Relaxed surfaces of Ag2ZnSnTeS3 (Cm)

Miller indices refer to the conventional cell with roughly a = 8.3 Å, b = 8.0 Å, c = 7.4 Å, beta = 123.9°. A slab's termination, or an adsorbate's site, needn't be the most stable one. Unless it was free, the lattice is the bulk crystal's, which may come from another functional.

A (010) slab (6 Ag, 9 S, 3 Sn, 3 Te and 3 Zn atoms), relaxed in r2SCAN+rVV10 with the first 10 atoms held:
24
Lattice="7.4027 0 0 -2.9458 6.7806 0 0 0 26.1321" pbc="T T F"
S 2.344 0.87 11.094
S 4.572 4.261 11.143
Ag 0.002 0.004 11.472
Sn 3.579 0.109 13.066
S 5.778 1.111 13.066
Zn 5.651 3.439 13.066
Te 0.801 4.159 13.066
Ag 0.002 0.004 14.66
S 2.344 0.87 15.038
S 4.572 4.261 14.989
S 4.735 4.341 7.115
Ag 2.563 4.159 7.92
Te 6.103 0.727 8.903
Sn 5.657 3.45 9.076
S 0.532 4.48 9.073
Zn 0.877 6.646 9.665
Ag 2.203 3.455 10.754
Ag 2.203 3.455 15.378
Zn 0.877 6.646 16.467
Sn 5.657 3.45 17.056
S 0.532 4.48 17.059
Te 6.103 0.727 17.23
Ag 2.563 4.159 18.212
S 4.735 4.341 19.017

A (111) slab (8 Ag, 12 S, 4 Sn, 4 Te and 4 Zn atoms), relaxed in r2SCAN+rVV10 with the first 12 atoms held:
32
Lattice="5.6237 0 0 2.4602 10.46 0 0 0 26.7735" pbc="T T F"
S 2.805 0.853 11.035
Ag 6.977 9.535 11.567
Te 5.489 7.16 11.828
Zn 1.311 5.014 12.408
S 5.536 3.147 12.718
Ag 1.101 0.929 12.927
S 2.434 9.317 13.846
Sn 3.91 7.413 14.047
S 2.575 5.384 14.358
Ag 4.287 3.606 14.89
Te 2.799 1.231 15.151
Zn 6.705 9.545 15.731
S 2.749 0.042 7.195
S 5.719 6.582 7.392
Sn 6.393 8.72 8.074
Te 5.462 2.46 8.347
Ag 6.712 4.845 8.79
Zn 1.506 0.571 9.076
Ag 4.177 6.79 9.403
S 2.702 8.945 9.466
S 2.776 4.865 10.561
Sn 4.154 2.865 10.71
S 5.484 7.556 15.909
Ag 1.572 5.593 16.763
S 5.397 3.566 17.146
Sn 1.085 1.501 17.288
S 2.518 9.739 17.595
Ag 3.871 7.275 17.664
Zn 3.532 3.774 18.538
Ag 3.924 0.3 18.774
S 2.32 1.913 19.347
Te 2.446 5.896 19.352

A (20-1) slab (6 Ag, 9 S, 3 Sn, 3 Te and 3 Zn atoms), relaxed in r2SCAN+rVV10 with the first 8 atoms held:
24
Lattice="7.3098 0 0 -3.1602 6.5913 0 0 0 24.706" pbc="T T F"
Te 5.948 0.857 11.257
Ag 1.23 1.944 11.4
S 0.415 4.341 11.435
Ag 2.928 4.642 11.4
Zn -0.755 5.077 13.313
S 2.285 0.834 13.409
Sn 4.562 1.73 13.449
S 4.385 4.171 13.409
S 5.559 1.102 7.146
Te 0.798 4.1 7.213
Ag 0.418 1.451 8.054
Ag 3.022 5.587 8.054
Zn 4.556 1.733 9.083
S 2.377 0.854 9.359
S 4.408 4.079 9.359
Sn -0.621 4.993 9.351
Te 0.709 4.156 15.271
S 5.655 1.042 15.522
Ag 0.887 1.382 15.546
Ag 3.287 5.194 15.546
Zn 4.099 2.021 16.992
S 2.263 0.856 17.563
S 4.356 4.181 17.563
Sn -0.557 4.952 17.749

A (111) slab (12 Ag, 18 S, 6 Sn, 6 Te and 6 Zn atoms), relaxed in r2SCAN+rVV10 with the first 16 atoms held:
48
Lattice="5.6237 0 0 2.4602 10.46 0 0 0 33.4196" pbc="T T F"
S 2.434 9.317 13.846
Sn 3.91 7.413 14.047
S 2.575 5.384 14.358
Ag 4.287 3.606 14.89
Te 2.799 1.231 15.151
Zn 6.705 9.545 15.731
S 5.306 7.678 16.041
Ag 6.495 5.46 16.25
S 5.368 3.388 17.169
Sn 1.22 1.484 17.37
S 2.345 9.915 17.681
Ag 4.057 8.137 18.213
Te 2.569 5.762 18.474
Zn 4.015 3.616 19.055
S 2.615 1.75 19.364
Ag 6.264 9.991 19.573
S 5.18 10.448 7.227
S 5.673 6.534 7.395
Sn 6.337 8.657 8.129
Te 5.412 2.416 8.301
Ag 6.669 4.778 8.78
Zn 1.444 0.53 9.07
Ag 4.253 6.839 9.488
S 2.655 8.919 9.51
S 2.788 4.893 10.493
Sn 4.115 2.857 10.661
S 2.698 0.899 11.049
Ag 6.963 9.686 11.584
Te 5.572 7.209 11.883
Zn 1.386 5.018 12.37
S 5.523 3.203 12.641
Ag 1.024 0.988 13.011
S 5.171 7.905 20.473
Sn 6.62 5.964 20.692
S 5.206 4.009 21.06
Ag 1.303 2.229 21.507
Te 7.974 10.289 21.778
Zn 3.769 8.114 22.343
S 2.536 6.15 22.58
Ag 4.214 4.204 23.495
S 2.46 2.17 23.755
Sn 3.777 0.105 23.902
S 5.201 8.347 24.215
Ag 6.52 5.926 24.331
Zn 0.613 2.379 25.173
Ag 3.445 9.364 25.397
S 5.005 0.519 25.963
Te 5.179 4.49 26.045

A (31-2) slab (10 Ag, 15 S, 5 Sn, 5 Te and 5 Zn atoms), relaxed in r2SCAN+rVV10 with the first 14 atoms held:
40
Lattice="7.3098 0 0 -1.0805 10.6842 0 0 0 26.5634" pbc="T T F"
S 6.455 7.674 11.242
Ag 0.849 1.25 11.708
S 5.645 0.984 11.855
Sn 6.632 5.431 12.206
S 4.354 4.587 12.509
Ag 5.38 9.438 12.732
Te 2.788 8.378 13.012
Zn 4.475 2.379 13.312
S 2.306 1.577 13.745
Ag 2.928 5.836 14.211
S 0.415 5.571 14.357
Sn 1.402 10.018 14.709
S -0.876 9.174 15.012
Ag 1.23 3.341 15.235
S 6.301 6.048 7.457
Sn 0.85 7.673 7.535
Te 4.56 10.183 7.556
Ag -0.33 10.169 8.522
S 4.223 3.068 8.603
Zn 6.129 4.271 8.798
Ag 5.081 7.793 8.942
S 2.554 7.061 9.288
Sn 4.599 0.913 9.653
Ag 3.328 4.83 10.191
S 1.309 10.605 10.183
Te 0.702 3.798 10.513
Zn 1.399 8.304 10.849
Te 5.945 2.265 15.506
Zn 6.544 7.004 15.934
S 4.295 6.114 16.285
S 2.782 9.928 16.718
Ag 5.411 10.66 16.884
Ag 2.372 7.386 17.215
Sn 4.673 3.915 17.304
S 2.453 2.774 17.516
Zn 2.317 0.483 17.83
Ag 0.531 3.815 18.4
Te -0.005 7.492 18.457
S -0.413 9.959 18.755
S 5.751 4.237 19.361

A (22-3) slab (10 Ag, 15 S, 5 Sn, 5 Te and 5 Zn atoms), relaxed in r2SCAN+rVV10 with the first 8 atoms held:
40
Lattice="5.6237 0 0 0.4473 16.7058 0 0 0 23.1762" pbc="T T F"
S 2.664 1.216 11.361
Ag 1.318 12.155 11.437
Zn 1.759 16.023 11.392
Sn 1.437 7.678 11.527
Te 3.016 9.912 11.507
S 2.833 5.668 11.585
S 3.022 14.045 11.559
Ag 1.584 3.46 11.815
Te 3.022 13.663 6.725
S 2.925 5.276 6.853
S 3.01 1.268 7.442
S 3.025 9.458 7.533
Zn 2.155 3.404 7.69
Ag 1.794 7.11 7.903
Ag 2.162 15.909 7.979
Sn 2.051 11.55 8.062
Ag 3.821 5.539 9.177
S 5.626 11.632 9.3
Ag 4.125 13.847 9.262
Te 0.133 3.527 9.425
Zn 4.504 9.51 9.35
Sn 4.274 1.232 9.494
S 5.635 7.524 9.541
S 5.9 15.8 9.573
S 5.552 7.776 13.425
Zn 4.257 5.873 13.461
S 5.318 3.717 13.554
S 5.731 12.005 13.636
Sn 4.43 14.054 13.591
Te 5.894 16.37 13.569
Ag 3.517 1.747 13.714
Ag 4.141 9.939 14.144
Sn 1.683 3.736 14.905
Ag 1.64 8.432 15.071
Zn 1.891 12.046 15.126
Ag 2.351 16.318 15.331
S 3.109 13.975 15.587
Te 2.915 5.976 15.752
S 2.538 1.85 16.053
S 2.719 10.276 16.132

A (11-2) slab (8 Ag, 12 S, 4 Sn, 4 Te and 4 Zn atoms), relaxed in r2SCAN+rVV10 with the first 12 atoms held:
32
Lattice="5.6237 0 0 -2.4731 10.45 0 0 0 27.3267" pbc="T T F"
Zn 1.541 2.87 11.252
S 2.895 4.737 11.6
Ag 1.814 6.845 12.491
S 3.063 9.056 12.705
Sn 4.14 0.587 13.049
Te 0.096 2.78 13.474
Ag 4.021 4.992 13.853
S 0.102 6.82 14.348
Zn -1.162 8.791 14.578
S 2.664 0.208 14.926
Ag 1.584 2.317 15.817
S 2.833 4.527 16.032
S 3.389 5.534 7.681
S 3.111 9.549 7.95
Ag 1.675 4.023 8.253
Zn 2.424 7.511 8.391
Ag 4.105 0.21 9.4
S -0.007 2.886 9.455
Sn -1.097 5.052 9.803
Te 0.38 7.343 10.118
Ag -1.597 9.349 10.299
S 2.619 0.811 11.143
Sn 1.395 6.459 16.389
Te 2.921 8.712 16.743
Ag 3.532 0.316 17.366
S -0.287 2.253 17.56
Zn 4.246 4.401 17.931
S 0.156 6.055 18.393
Ag -0.68 8.381 18.516
Sn 1.648 2.039 18.976
S 0.04 10.395 19.65
Te 2.919 4.039 20.172

A (31-2) slab (14 Ag, 21 S, 7 Sn, 7 Te and 7 Zn atoms), relaxed in r2SCAN+rVV10 with the first 20 atoms held:
56
Lattice="7.3098 0 0 -1.0805 10.6842 0 0 0 31.5693" pbc="T T F"
Ag 5.38 9.438 12.732
Te 2.788 8.378 13.012
Zn 4.475 2.379 13.312
S 2.306 1.577 13.745
Ag 2.928 5.836 14.211
S 0.415 5.571 14.357
Sn 1.402 10.018 14.709
S -0.876 9.174 15.012
Ag 1.23 3.341 15.235
Te 5.948 2.281 15.515
Zn 6.555 6.965 15.815
S 4.385 6.163 16.248
Ag 5.008 10.423 16.714
S 2.495 10.157 16.86
Sn 4.562 3.92 17.212
S 2.285 3.076 17.515
Ag 3.31 7.927 17.738
Te 0.718 6.867 18.018
Zn 2.405 0.868 18.318
S 0.236 0.066 18.751
S 6.279 6.049 7.442
Sn 0.809 7.691 7.534
Te 4.507 10.218 7.497
Ag -0.401 10.181 8.519
S 4.178 3.105 8.571
Zn 6.097 4.285 8.806
Ag 5.016 7.814 8.853
S 2.523 7.086 9.289
Sn 4.524 0.934 9.593
Ag 3.25 4.833 10.176
S 1.244 10.633 10.174
Te 0.638 3.821 10.55
Zn 1.369 8.341 10.845
S 6.419 7.688 11.159
Ag 0.776 1.263 11.746
S 5.581 0.971 11.782
Sn 6.574 5.485 12.233
S 4.311 4.58 12.483
Ag 0.703 4.274 19.161
S 5.505 4.113 19.471
Sn -0.62 8.503 19.676
S 4.391 7.764 19.975
Ag 6.534 1.878 20.351
Te 3.911 0.794 20.484
Zn 4.347 5.628 20.963
S 2.12 4.675 21.225
S 0.712 8.399 21.719
Ag 3.291 9.187 21.88
Sn 2.657 2.505 22.229
Ag 0.178 5.85 22.257
S 0.486 1.319 22.581
Zn -0.799 9.705 22.802
Ag 5.886 2.526 23.279
Te 5.108 6.075 23.485
S 4.821 8.576 23.741
S 3.792 2.974 24.235

A (22-3) slab (16 Ag, 24 S, 8 Sn, 8 Te and 8 Zn atoms), relaxed in r2SCAN+rVV10 with the first 23 atoms held:
64
Lattice="5.6237 0 0 0.4473 16.7058 0 0 0 29.4182" pbc="T T F"
Ag 1.584 3.46 11.815
S 5.585 7.681 13.442
Ag 3.791 1.914 13.518
Zn 4.232 5.782 13.473
S 5.495 3.804 13.639
Sn 4.357 14.143 13.608
Te 5.937 16.377 13.588
S 5.753 12.133 13.665
Ag 4.504 9.925 13.896
S 2.882 14.146 15.523
Ag 1.088 8.379 15.599
Zn 1.529 12.247 15.554
S 2.602 1.892 15.746
Sn 1.207 3.903 15.689
Te 2.786 6.136 15.668
S 2.792 10.269 15.72
Ag 1.801 16.39 15.976
Zn 4.002 2.006 17.634
S 5.355 3.905 17.603
Te 5.707 12.601 17.749
Ag 4.009 14.844 17.679
S 5.265 0.028 17.801
Sn 4.127 10.368 17.77
Te 2.959 13.661 6.691
S 2.821 5.205 6.809
S 3.014 1.208 7.414
S 2.921 9.443 7.632
Zn 2.115 3.31 7.674
Ag 1.443 6.689 8.005
Sn 1.977 11.553 8.012
Ag 2.12 15.897 7.981
Ag 3.846 5.519 9.079
Ag 4.103 13.875 9.209
S 5.587 11.671 9.315
Te 0.112 3.479 9.426
Zn 4.438 9.581 9.39
Sn 4.238 1.195 9.498
S 5.544 7.565 9.608
S 5.887 15.774 9.596
S 2.647 1.196 11.355
Ag 1.311 12.129 11.417
Zn 1.755 15.984 11.417
S 2.89 5.653 11.548
Sn 1.445 7.625 11.525
S 3.021 14.024 11.537
Te 2.96 9.91 11.581
S 5.516 8.345 17.854
Ag 4.231 6.143 18.088
Zn 1.321 8.564 19.73
S 2.615 10.457 19.66
Te 2.491 2.331 19.791
S 2.37 6.405 19.818
Sn 0.997 0.03 19.856
S 2.783 14.706 19.88
Ag 0.594 4.426 19.971
Ag 1.176 12.655 20.368
Sn 4.368 6.415 21.166
Ag 4.318 11.125 21.307
Zn 4.553 14.731 21.384
Ag 4.552 2.282 21.571
S 5.774 16.656 21.871
Te 5.588 8.665 22.008
S 5.21 4.516 22.295
S 5.4 12.959 22.378

A (11-2) slab (12 Ag, 18 S, 6 Sn, 6 Te and 6 Zn atoms), relaxed in r2SCAN+rVV10 with the first 16 atoms held:
48
Lattice="5.6237 0 0 -2.4731 10.45 0 0 0 33.9792" pbc="T T F"
Ag 4.021 4.992 13.853
S 0.102 6.82 14.348
Zn -1.162 8.791 14.578
S 2.664 0.208 14.926
Ag 1.584 2.317 15.817
S 2.833 4.527 16.032
Sn 1.437 6.508 16.376
Te 3.016 8.701 16.8
Ag 3.791 0.463 17.179
S -0.128 2.291 17.674
Zn 4.232 4.262 17.905
S -0.039 6.129 18.252
Ag -1.12 8.238 19.144
S 0.129 10.448 19.358
Sn 1.207 1.979 19.702
Te 2.786 4.173 20.127
S 3.374 5.5 7.687
S 3.043 9.527 7.904
Ag 1.656 3.997 8.278
Zn 2.4 7.477 8.371
Ag 4.067 0.179 9.387
S -0.025 2.867 9.49
Sn -1.123 5.031 9.82
Te 0.363 7.327 10.106
Ag -1.523 9.409 10.185
S 2.626 0.827 11.152
Zn 1.496 2.863 11.31
S 2.851 4.755 11.602
Ag 1.808 6.93 12.484
S 3.148 9.071 12.65
Sn 4.159 0.542 13.046
Te 0.052 2.774 13.525
Ag 1.098 6.401 20.475
S 2.77 8.224 21.001
Zn 1.513 10.207 21.228
S -0.252 1.594 21.615
Ag 4.245 3.691 22.496
S -0.068 5.886 22.661
Sn -1.525 7.813 23.017
Te -0.008 10.07 23.401
Ag 0.62 1.667 24.061
S 2.399 3.613 24.232
Zn 1.319 5.771 24.58
S 2.869 7.412 25.029
Ag 2.027 9.735 25.161
Sn 4.344 3.4 25.635
S 5.182 1.3 26.325
Te -0.006 5.405 26.821

A (001) slab (6 Ag, 9 S, 3 Sn, 3 Te and 3 Zn atoms), relaxed in r2SCAN+rVV10 with the first 13 atoms held:
24
Lattice="5.6194 0 0 -0.2331 5.6145 0 0 0 32.9685" pbc="T T F"
Te 5.524 0.092 11.769
Ag 1.597 1.649 13.39
Ag 3.804 3.951 13.39
S -0.104 2.83 14.872
S 2.555 5.601 14.872
Zn 1.158 4.28 16.225
Sn 4.183 1.378 16.323
S -0.193 5.576 17.613
Te 2.604 2.893 17.959
Ag 1.117 1.138 19.579
Ag 4.296 4.451 19.579
S 2.828 0.017 21.061
S 5.487 2.788 21.061
Ag 1.33 1.382 8.281
S 5.3 3 8.631
S 2.786 5.42 8.639
Zn 4.095 1.458 9.982
Sn 1.246 4.194 10.114
S 2.713 2.744 11.411
Zn 4.107 1.442 22.435
Sn 1.261 4.179 22.498
S 3.017 3.054 23.751
Te 5.092 5.413 24.254
Ag 1.527 1.518 24.615

A (001) slab (6 Ag, 9 S, 3 Sn, 3 Te and 3 Zn atoms), relaxed in r2SCAN+rVV10 with the first 11 atoms held:
24
Lattice="5.6194 0 0 -0.2331 5.6145 0 0 0 31.3483" pbc="T T F"
Te 5.524 0.092 11.769
Ag 1.597 1.649 13.39
Ag 3.804 3.951 13.39
S -0.104 2.83 14.872
S 2.555 5.601 14.872
Zn 1.158 4.28 16.225
Sn 4.183 1.378 16.323
S -0.193 5.576 17.613
Te 2.604 2.893 17.959
Ag 1.117 1.138 19.579
Ag 4.296 4.451 19.579
Ag 1.034 0.917 7.436
Ag 4.513 4.543 7.436
S -0.102 2.678 8.576
S 2.706 5.605 8.576
Zn 4.105 1.453 10.026
Sn 1.266 4.176 10.105
S 2.756 2.747 11.387
S 2.833 0.017 21.02
S 5.487 2.783 21.02
Zn 4.066 1.49 22.429
Sn 1.307 4.137 22.491
S 2.737 2.765 23.824
Te 5.559 0.058 24.099

A (20-1) slab (6 Ag, 9 S, 3 Sn, 3 Te and 3 Zn atoms), relaxed in r2SCAN+rVV10 with the first 8 atoms held:
24
Lattice="7.3105 0 0 -3.1703 6.5874 0 0 0 24.7013" pbc="T T F"
Te 5.943 0.86 11.255
Ag 1.226 1.941 11.395
S 0.41 4.337 11.435
Ag 2.923 4.641 11.395
Zn -0.763 5.074 13.309
S 2.283 0.833 13.404
Sn 4.561 1.728 13.446
S 4.38 4.169 13.404
S 5.556 1.102 7.143
Te 0.787 4.1 7.212
Ag 0.415 1.45 8.05
Ag 3.013 5.585 8.05
Zn 4.554 1.733 9.08
S 2.375 0.854 9.355
S 4.4 4.077 9.355
Sn -0.63 4.991 9.353
Te 0.703 4.153 15.266
S 5.657 1.04 15.516
Ag 0.888 1.38 15.544
Ag 3.282 5.188 15.544
Zn 4.106 2.014 16.991
S 2.268 0.85 17.557
S 4.358 4.175 17.557
Sn -0.557 4.945 17.75
